Relaxed surfaces of CrFe3V4O16 (P2/m)

Miller indices refer to the conventional cell with roughly a = 8.3 Å, b = 5.6 Å, c = 6.1 Å, beta = 90.1°. A slab's termination, or an adsorbate's site, needn't be the most stable one. Unless it was free, the lattice is the bulk crystal's, which may come from another functional.

A (101) slab (2 Cr, 6 Fe, 32 O and 8 V atoms, net moment 4 μB), relaxed in r2SCAN+U with the first 16 atoms held:
48
Lattice="5.596 0 0 0 10.281 0 0 0 24.2388" pbc="T T F"
V 0 8.758 9.117
Fe 2.798 0.346 9.64
Fe 0 5.486 9.64
V 0 2.214 10.163
O 0 3.792 10.663
O 1.473 1.411 10.759
O 4.123 1.411 10.759
O 0 8.744 10.776
O 1.314 6.271 11.004
O 4.282 6.271 11.004
O 2.798 9.156 10.968
O 2.798 3.891 11.104
V 2.798 5.476 11.593
Fe 2.798 2.174 12.107
Cr 0 7.315 12.107
V 2.798 9.153 12.621
O 2.799 5.066 5.905
O 2.798 0.107 6.042
O 1.383 2.661 6.2
O 4.21 2.658 6.201
V 2.796 1.797 6.605
Cr 5.595 3.525 7.196
Fe 2.797 9.005 7.233
V 2.798 5.455 7.43
O 2.798 7.197 7.447
O 1.291 4.77 8.173
O 4.306 4.769 8.171
O 2.796 1.685 8.287
O 5.595 2.19 8.504
O 1.457 9.572 8.528
O 4.139 9.573 8.528
O 5.592 7.19 8.609
O 2.8 0.44 13.122
O 2.8 5.549 13.237
O 1.33 8.33 13.191
O 4.267 8.331 13.191
O 0.001 5.976 13.465
O 1.506 2.853 13.57
O 4.083 2.856 13.578
O 5.595 0.424 14.297
V 0.001 2.171 14.308
Fe 0.001 8.902 14.493
Fe 2.805 4.164 14.575
V 0.005 5.854 15.145
O 1.406 4.975 15.572
O 4.201 4.98 15.577
O 0.004 7.53 15.71
O 0.005 2.566 15.831

A (101) slab (2 Cr, 6 Fe, 32 O and 8 V atoms, net moment 4 μB), relaxed in r2SCAN+U with the first 16 atoms held:
48
Lattice="5.596 0 0 0 10.281 0 0 0 24.2388" pbc="T T F"
O 2.799 5.066 5.906
O 2.798 0.107 6.044
O 1.383 2.661 6.202
O 4.21 2.658 6.203
V 2.796 1.797 6.606
Cr 5.595 3.525 7.198
Fe 2.797 9.005 7.234
V 2.798 5.455 7.432
O 2.798 7.197 7.449
O 1.291 4.77 8.174
O 4.306 4.769 8.173
O 2.796 1.685 8.288
O 5.595 2.19 8.505
O 1.457 9.572 8.529
O 4.139 9.573 8.529
O 5.592 7.19 8.61
V 0 8.76 9.117
Fe 5.595 5.456 9.531
Fe 2.799 0.438 9.692
V 0 2.208 10.191
O 0.001 3.798 10.629
O 1.463 1.429 10.837
O 4.135 1.428 10.838
O 0 8.73 10.774
O 1.322 6.229 10.915
O 4.272 6.23 10.914
O 2.797 9.161 10.917
O 2.798 3.831 11.204
V 2.798 5.455 11.54
Cr 5.595 7.22 12.021
Fe 2.797 2.175 12.297
V 2.798 9.114 12.561
O 2.799 0.382 13.142
O 1.33 8.276 13.109
O 4.267 8.278 13.108
O 2.798 5.588 13.189
O 5.593 5.92 13.423
O 1.507 2.867 13.671
O 4.084 2.867 13.675
O 5.595 0.427 14.297
V 5.595 2.166 14.394
Fe 0.001 8.893 14.384
Fe 2.798 4.248 14.584
V 5.594 5.874 15.109
O 1.399 5.025 15.585
O 4.199 5.017 15.59
O 5.591 7.555 15.636
O 0.004 2.526 15.925

A (101) slab with H added as an adsorbate (2 Cr, 6 Fe, 1 H, 32 O and 8 V atoms, net moment 3 μB), relaxed in r2SCAN+U with the first 16 atoms held:
49
Lattice="5.596 0 0 0 10.281 0 0 0 24.2388" pbc="T T F"
O 0.005 2.566 5.906
O 0.004 7.53 6.027
O 1.406 4.975 6.166
O 4.201 4.98 6.161
V 0.005 5.854 6.593
Fe 2.805 4.164 7.162
Fe 0.001 8.902 7.245
O 5.595 0.424 7.44
V 0.001 2.171 7.43
O 1.506 2.853 8.168
O 4.083 2.856 8.16
O 0.001 5.976 8.273
O 2.8 5.549 8.501
O 1.33 8.33 8.547
O 4.267 8.331 8.546
O 2.8 0.44 8.615
V 2.798 9.15 9.125
Fe 2.796 2.226 9.526
Cr 0.001 7.244 9.672
V 2.801 5.492 10.162
O 2.799 3.867 10.589
O 1.342 6.284 10.754
O 4.257 6.286 10.755
O 2.797 9.175 10.786
O 1.461 1.43 10.95
O 4.133 1.43 10.942
O 0.001 8.692 10.995
O 0.005 3.79 11.18
V 5.593 2.21 11.583
Fe 2.798 0.42 12.013
Fe 0.009 5.493 12.237
V 0 8.729 12.643
O 1.47 9.57 13.194
O 4.12 9.565 13.187
O 5.575 2.151 13.275
O 0.001 7.208 13.27
O 2.794 1.671 13.507
O 1.36 4.699 13.936
O 4.23 4.725 13.875
Fe 2.797 8.948 14.42
O 2.779 7.088 14.532
V 2.811 5.386 14.585
Cr 5.584 3.386 14.662
V 2.775 1.679 15.173
O 1.351 2.494 15.654
O 4.144 2.615 15.69
O 2.815 10.276 15.692
O 2.903 4.995 16.28
H 3.24 4.083 16.426

A (101) slab with H added as an adsorbate (2 Cr, 6 Fe, 1 H, 32 O and 8 V atoms, net moment 3 μB), relaxed in r2SCAN+U with the first 16 atoms held:
49
Lattice="5.596 0 0 0 10.281 0 0 0 24.2388" pbc="T T F"
O 0.005 2.566 5.906
O 0.004 7.53 6.027
O 1.406 4.975 6.166
O 4.201 4.98 6.161
V 0.005 5.854 6.593
Fe 2.805 4.164 7.162
Fe 0.001 8.902 7.245
O 5.595 0.424 7.44
V 0.001 2.171 7.43
O 1.506 2.853 8.168
O 4.083 2.856 8.16
O 0.001 5.976 8.273
O 2.8 5.549 8.501
O 1.33 8.33 8.547
O 4.267 8.331 8.546
O 2.8 0.44 8.615
V 2.801 9.151 9.132
Fe 2.812 2.214 9.539
Cr 5.586 7.257 9.659
V 2.756 5.488 10.154
O 2.811 3.865 10.59
O 1.288 6.25 10.729
O 4.197 6.338 10.724
O 2.834 9.174 10.789
O 1.52 1.419 10.982
O 4.187 1.417 10.981
O 0.052 8.664 11.031
O 0.024 3.77 11.117
V 0.055 2.208 11.61
Fe 2.871 0.402 12.054
Fe 5.385 5.447 12.122
V 0.106 8.645 12.677
O 1.565 9.485 13.22
O 4.246 9.498 13.223
O 0.106 2.25 13.293
O 0.149 7.075 13.262
O 2.867 1.599 13.551
O 4.422 4.676 13.929
H 0.95 5.731 14.253
O 1.42 4.893 14.456
Fe 2.916 8.957 14.492
O 3.056 7.14 14.716
Cr 0.086 3.366 14.805
V 3.183 5.435 14.918
V 2.88 1.643 15.235
O 4.313 2.44 15.695
O 1.503 2.513 15.735
O 2.863 10.247 15.776
O 3.514 5.115 16.426

A (101) slab with H added as an adsorbate (2 Cr, 6 Fe, 1 H, 32 O and 8 V atoms, net moment 3 μB), relaxed in r2SCAN+U with the first 16 atoms held:
49
Lattice="5.596 0 0 0 10.281 0 0 0 24.2388" pbc="T T F"
O 2.799 5.066 5.906
O 2.798 0.107 6.044
O 1.383 2.661 6.202
O 4.21 2.658 6.203
V 2.796 1.797 6.606
Cr 5.595 3.525 7.198
Fe 2.797 9.005 7.234
V 2.798 5.455 7.432
O 2.798 7.197 7.449
O 1.291 4.77 8.174
O 4.306 4.769 8.173
O 2.796 1.685 8.288
O 5.595 2.19 8.505
O 1.457 9.572 8.529
O 4.139 9.573 8.529
O 5.592 7.19 8.61
V 0 8.76 9.121
Fe 5.595 5.468 9.538
Fe 2.798 0.41 9.682
V 0.004 2.211 10.186
O 5.594 3.795 10.631
O 1.468 1.438 10.832
O 4.138 1.42 10.836
O 0.004 8.742 10.773
O 1.318 6.233 10.923
O 4.271 6.239 10.923
O 2.8 9.148 10.904
O 2.795 3.847 11.2
V 2.796 5.476 11.544
Cr 0 7.252 12.057
Fe 2.833 2.179 12.224
V 2.797 9.082 12.556
O 2.703 0.413 13.141
O 1.363 8.264 13.098
O 4.252 8.291 13.091
O 2.798 5.61 13.194
O 5.591 5.951 13.464
H 1.183 0.43 13.618
O 4.097 2.871 13.61
O 1.51 2.922 13.688
O 0.262 0.463 14.021
V 0.003 2.259 14.33
Fe 2.776 4.297 14.598
Fe 5.551 8.863 14.569
V 5.578 5.852 15.153
O 4.198 4.931 15.605
O 1.393 4.992 15.634
O 5.535 7.443 15.783
O 5.518 2.418 15.891

A (101) slab with H added as an adsorbate (2 Cr, 6 Fe, 1 H, 32 O and 8 V atoms, net moment 5 μB), relaxed in r2SCAN+U with the first 16 atoms held:
49
Lattice="5.596 0 0 0 10.281 0 0 0 24.2388" pbc="T T F"
O 2.799 5.066 5.906
O 2.798 0.107 6.044
O 1.383 2.661 6.202
O 4.21 2.658 6.203
V 2.796 1.797 6.606
Cr 5.595 3.525 7.198
Fe 2.797 9.005 7.234
V 2.798 5.455 7.432
O 2.798 7.197 7.449
O 1.291 4.77 8.174
O 4.306 4.769 8.173
O 2.796 1.685 8.288
O 5.595 2.19 8.505
O 1.457 9.572 8.529
O 4.139 9.573 8.529
O 5.592 7.19 8.61
V 5.595 8.759 9.123
Fe 5.583 5.445 9.553
Fe 2.817 0.438 9.684
V 0.043 2.207 10.18
O 5.587 3.811 10.645
O 4.226 1.341 10.772
O 1.493 1.43 10.775
O 5.566 8.718 10.788
O 1.273 6.256 10.999
O 4.235 6.254 10.989
O 2.748 9.22 11.008
O 2.779 3.899 11.198
V 2.757 5.489 11.618
Cr 5.538 7.263 12.075
Fe 2.978 2.19 12.175
V 2.716 9.213 12.645
O 1.248 8.368 13.185
O 4.19 8.356 13.17
O 2.688 0.487 13.251
O 2.727 5.537 13.289
O 5.532 6.017 13.559
O 3.981 2.924 13.945
H 1.941 1.901 14.418
O 1.425 2.726 14.484
Fe 5.5 8.928 14.456
O 5.379 0.463 14.654
Fe 2.759 4.355 14.794
V 5.25 2.166 14.902
V 5.538 5.984 15.242
O 1.328 5.14 15.751
O 4.148 5.139 15.767
O 5.529 7.659 15.767
O 4.943 2.433 16.424

A (101) slab with H added as an adsorbate (2 Cr, 6 Fe, 1 H, 32 O and 8 V atoms, net moment 5 μB), relaxed in r2SCAN+U with the first 16 atoms held:
49
Lattice="5.596 0 0 0 10.281 0 0 0 24.2388" pbc="T T F"
O 2.799 5.066 5.906
O 2.798 0.107 6.044
O 1.383 2.661 6.202
O 4.21 2.658 6.203
V 2.796 1.797 6.606
Cr 5.595 3.525 7.198
Fe 2.797 9.005 7.234
V 2.798 5.455 7.432
O 2.798 7.197 7.449
O 1.291 4.77 8.174
O 4.306 4.769 8.173
O 2.796 1.685 8.288
O 5.595 2.19 8.505
O 1.457 9.572 8.529
O 4.139 9.573 8.529
O 5.592 7.19 8.61
V 0 8.762 9.117
Fe 5.595 5.439 9.536
Fe 2.801 0.46 9.706
V 0.002 2.209 10.186
O 0.002 3.818 10.637
O 1.436 1.4 10.798
O 4.166 1.403 10.803
O 0.003 8.723 10.786
O 1.32 6.248 10.957
O 4.273 6.25 10.963
O 2.807 9.197 10.974
O 2.804 3.886 11.231
V 2.796 5.484 11.585
Cr 0.002 7.25 12.039
Fe 2.794 2.17 12.285
V 2.806 9.156 12.613
O 2.797 0.395 13.241
O 1.32 8.319 13.151
O 4.291 8.32 13.164
O 2.784 5.604 13.264
O 0.003 5.962 13.508
O 1.383 2.885 13.87
O 4.109 2.908 13.974
Fe 0.016 8.95 14.401
O 5.562 0.516 14.555
V 5.586 2.224 14.605
Fe 2.81 4.323 14.649
V 0.002 5.949 15.174
O 1.345 4.981 15.712
O 4.173 5.157 15.691
O 0.057 7.628 15.685
O 0.098 2.627 16.294
H 0.468 3.53 16.43

A (101) slab with H added as an adsorbate (2 Cr, 6 Fe, 1 H, 32 O and 8 V atoms, net moment 3 μB), relaxed in r2SCAN+U with the first 16 atoms held:
49
Lattice="5.596 0 0 0 10.281 0 0 0 24.2388" pbc="T T F"
O 2.799 5.066 5.906
O 2.798 0.107 6.044
O 1.383 2.661 6.202
O 4.21 2.658 6.203
V 2.796 1.797 6.606
Cr 5.595 3.525 7.198
Fe 2.797 9.005 7.234
V 2.798 5.455 7.432
O 2.798 7.197 7.449
O 1.291 4.77 8.174
O 4.306 4.769 8.173
O 2.796 1.685 8.288
O 5.595 2.19 8.505
O 1.457 9.572 8.529
O 4.139 9.573 8.529
O 5.592 7.19 8.61
V 5.595 8.758 9.121
Fe -0.001 5.462 9.542
Fe 2.792 0.424 9.678
V 0.006 2.205 10.187
O 5.593 3.792 10.626
O 1.47 1.429 10.843
O 4.138 1.404 10.804
O 0 8.725 10.778
O 1.305 6.234 10.934
O 4.28 6.237 10.93
O 2.776 9.16 10.926
O 2.791 3.829 11.259
V 2.796 5.476 11.571
Cr 5.591 7.218 12.041
Fe 2.853 2.174 12.243
V 2.781 9.127 12.57
O 2.811 0.398 13.144
O 1.314 8.303 13.148
O 4.262 8.318 13.102
O 2.789 5.663 13.187
O 4.407 2.687 13.415
O 5.566 5.974 13.501
O 1.626 2.831 13.753
V 0.098 2.157 14.36
Fe 5.565 8.904 14.394
O 0.133 0.46 14.468
Fe 2.632 4.349 14.704
V 5.477 5.974 15.197
O 4.193 4.908 15.705
O 5.364 7.672 15.708
O 1.268 5.287 15.781
O 5.446 2.723 15.956
H 4.934 3.612 16.03

A (101) slab with H added as an adsorbate (2 Cr, 6 Fe, 1 H, 32 O and 8 V atoms, net moment 3 μB), relaxed in r2SCAN+U with the first 16 atoms held:
49
Lattice="5.596 0 0 0 10.281 0 0 0 24.2388" pbc="T T F"
O 0.005 2.566 5.906
O 0.004 7.53 6.027
O 1.406 4.975 6.166
O 4.201 4.98 6.161
V 0.005 5.854 6.593
Fe 2.805 4.164 7.162
Fe 0.001 8.902 7.245
O 5.595 0.424 7.44
V 0.001 2.171 7.43
O 1.506 2.853 8.168
O 4.083 2.856 8.16
O 0.001 5.976 8.273
O 2.8 5.549 8.501
O 1.33 8.33 8.547
O 4.267 8.331 8.546
O 2.8 0.44 8.615
V 2.798 9.149 9.122
Fe 2.795 2.229 9.526
Cr 0.002 7.244 9.674
V 2.803 5.492 10.162
O 2.801 3.864 10.586
O 1.345 6.284 10.75
O 4.258 6.286 10.753
O 2.798 9.168 10.785
O 1.461 1.43 10.962
O 4.13 1.431 10.951
O 0.002 8.697 10.989
O 0.007 3.78 11.158
V 5.59 2.214 11.591
Fe 2.798 0.407 12.002
Fe 0.018 5.495 12.241
V 0.003 8.746 12.638
O 1.474 9.593 13.19
O 4.124 9.586 13.189
O 5.558 2.175 13.293
O 0.012 7.232 13.267
O 2.795 1.681 13.527
O 1.368 4.677 13.863
O 4.306 4.722 13.853
Fe 2.798 8.932 14.403
O 2.804 7.126 14.531
Cr 0.038 3.486 14.608
V 2.835 5.384 14.576
V 2.731 1.656 15.175
O 1.333 2.448 15.639
O 2.785 0.01 15.695
O 4.151 2.696 15.781
O 2.886 4.934 16.127
H 3.709 3.5 16.18

A (101) slab with H added as an adsorbate (2 Cr, 6 Fe, 1 H, 32 O and 8 V atoms, net moment 3 μB), relaxed in r2SCAN+U with the first 16 atoms held:
49
Lattice="5.596 0 0 0 10.281 0 0 0 24.2388" pbc="T T F"
O 0.005 2.566 5.906
O 0.004 7.53 6.027
O 1.406 4.975 6.166
O 4.201 4.98 6.161
V 0.005 5.854 6.593
Fe 2.805 4.164 7.162
Fe 0.001 8.902 7.245
O 5.595 0.424 7.44
V 0.001 2.171 7.43
O 1.506 2.853 8.168
O 4.083 2.856 8.16
O 0.001 5.976 8.273
O 2.8 5.549 8.501
O 1.33 8.33 8.547
O 4.267 8.331 8.546
O 2.8 0.44 8.615
V 2.799 9.147 9.13
Fe 2.795 2.192 9.52
Cr 0.002 7.278 9.661
V 2.803 5.498 10.161
O 2.801 3.908 10.591
O 4.174 1.505 10.844
O 1.321 6.275 10.795
O 4.284 6.275 10.799
O 2.801 9.106 10.77
O 1.427 1.509 10.862
O 0.001 8.73 10.971
O 0.004 3.868 11.161
V 5.592 2.242 11.516
Fe 2.805 0.402 11.99
Fe 0.011 5.509 12.164
V 0.005 8.729 12.629
O 5.557 2.155 13.231
O 0.019 7.159 13.19
O 4.175 9.543 13.24
O 1.426 9.558 13.232
O 2.801 1.733 13.511
O 1.339 4.721 13.658
O 4.318 4.757 13.661
V 2.826 5.421 14.397
O 2.8 7.135 14.38
Fe 2.795 8.978 14.388
Cr 0.044 3.496 14.495
V 2.727 1.705 15.137
O 1.332 2.542 15.575
O 2.765 0.058 15.676
O 4.182 2.744 15.707
O 2.861 4.982 15.945
H 3.755 3.538 16.123

A (101) slab with H added as an adsorbate (2 Cr, 6 Fe, 1 H, 32 O and 8 V atoms, net moment 5 μB), relaxed in r2SCAN+U with the first 16 atoms held:
49
Lattice="5.596 0 0 0 10.281 0 0 0 24.2388" pbc="T T F"
O 0.005 2.566 5.906
O 0.004 7.53 6.027
O 1.406 4.975 6.166
O 4.201 4.98 6.161
V 0.005 5.854 6.593
Fe 2.805 4.164 7.162
Fe 0.001 8.902 7.245
O 5.595 0.424 7.44
V 0.001 2.171 7.43
O 1.506 2.853 8.168
O 4.083 2.856 8.16
O 0.001 5.976 8.273
O 2.8 5.549 8.501
O 1.33 8.33 8.547
O 4.267 8.331 8.546
O 2.8 0.44 8.615
V 2.798 9.151 9.126
Fe 2.794 2.197 9.527
Cr 0.002 7.277 9.663
V 2.804 5.491 10.16
O 2.801 3.891 10.58
O 1.324 6.269 10.783
O 4.284 6.267 10.785
O 2.798 9.158 10.771
O 1.462 1.459 10.93
O 4.13 1.458 10.917
O 0.001 8.746 10.928
O 0.005 3.833 11.153
V 5.589 2.233 11.544
Fe 2.798 0.385 12.062
Fe 0.016 5.552 12.197
V 0.001 8.812 12.589
O 1.432 9.666 13.124
O 4.162 9.661 13.122
O 5.552 2.181 13.236
O 0.009 7.232 13.165
O 2.789 1.766 13.466
O 1.316 4.734 13.595
O 4.329 4.764 13.587
O 2.798 7.119 14.115
V 2.825 5.459 14.304
Cr 0.034 3.552 14.483
Fe 2.799 8.976 14.523
V 2.723 1.79 15.121
O 1.321 2.623 15.563
O 2.776 0.209 15.707
O 4.157 2.861 15.685
O 2.876 5.123 15.885
H 3.709 3.678 16.039

A (101) slab (2 Cr, 6 Fe, 32 O and 8 V atoms, net moment 4 μB), relaxed in r2SCAN+U with the first 16 atoms held:
48
Lattice="5.596 0 0 0 10.281 0 0 0 24.2388" pbc="T T F"
O 0.005 2.566 5.906
O 0.004 7.53 6.027
O 1.406 4.975 6.166
O 4.201 4.98 6.161
V 0.005 5.854 6.593
Fe 2.805 4.164 7.162
Fe 0.001 8.902 7.245
O 5.595 0.424 7.44
V 0.001 2.171 7.43
O 1.506 2.853 8.168
O 4.083 2.856 8.16
O 0.001 5.976 8.273
O 2.8 5.549 8.501
O 1.33 8.33 8.547
O 4.267 8.331 8.546
O 2.8 0.44 8.615
V 2.798 9.153 9.129
Fe 2.798 2.207 9.512
Cr 0 7.258 9.669
V 2.799 5.494 10.165
O 2.798 3.889 10.578
O 1.318 6.265 10.796
O 4.278 6.266 10.797
O 2.798 9.18 10.777
O 1.46 1.454 10.885
O 4.139 1.453 10.883
O 0 8.742 10.937
O 0.001 3.854 11.122
V 0.001 2.248 11.508
Fe 2.799 0.467 12.014
Fe 0.001 5.485 12.251
V 0 8.784 12.588
O 1.456 9.624 13.14
O 4.139 9.624 13.14
O 5.594 2.183 13.175
O 5.594 7.231 13.163
O 2.798 1.744 13.414
O 1.292 4.758 13.634
O 4.303 4.759 13.634
O 2.797 7.197 14.282
V 2.798 5.462 14.365
Fe 2.797 9.018 14.402
Cr 5.594 3.465 14.546
V 2.797 1.782 15.102
O 1.382 2.623 15.543
O 4.211 2.627 15.543
O 2.799 0.091 15.628
O 2.8 5.097 15.896
